Relaxed crystal structures

V2O5 (Cmcm), relaxed in r2SCAN+U:
{"group": "Cmcm", "cell": {"a": 3.54, "b": 10.261, "c": 11.392}, "sites": [["V", "8f", 0, 0.2041, 0.6038], ["O", "4c", 0, 0.7345, 0.25], ["O", "8f", 0, 0.0523, 0.6163], ["O", "8f", 0, 0.2496, 0.0686]]}
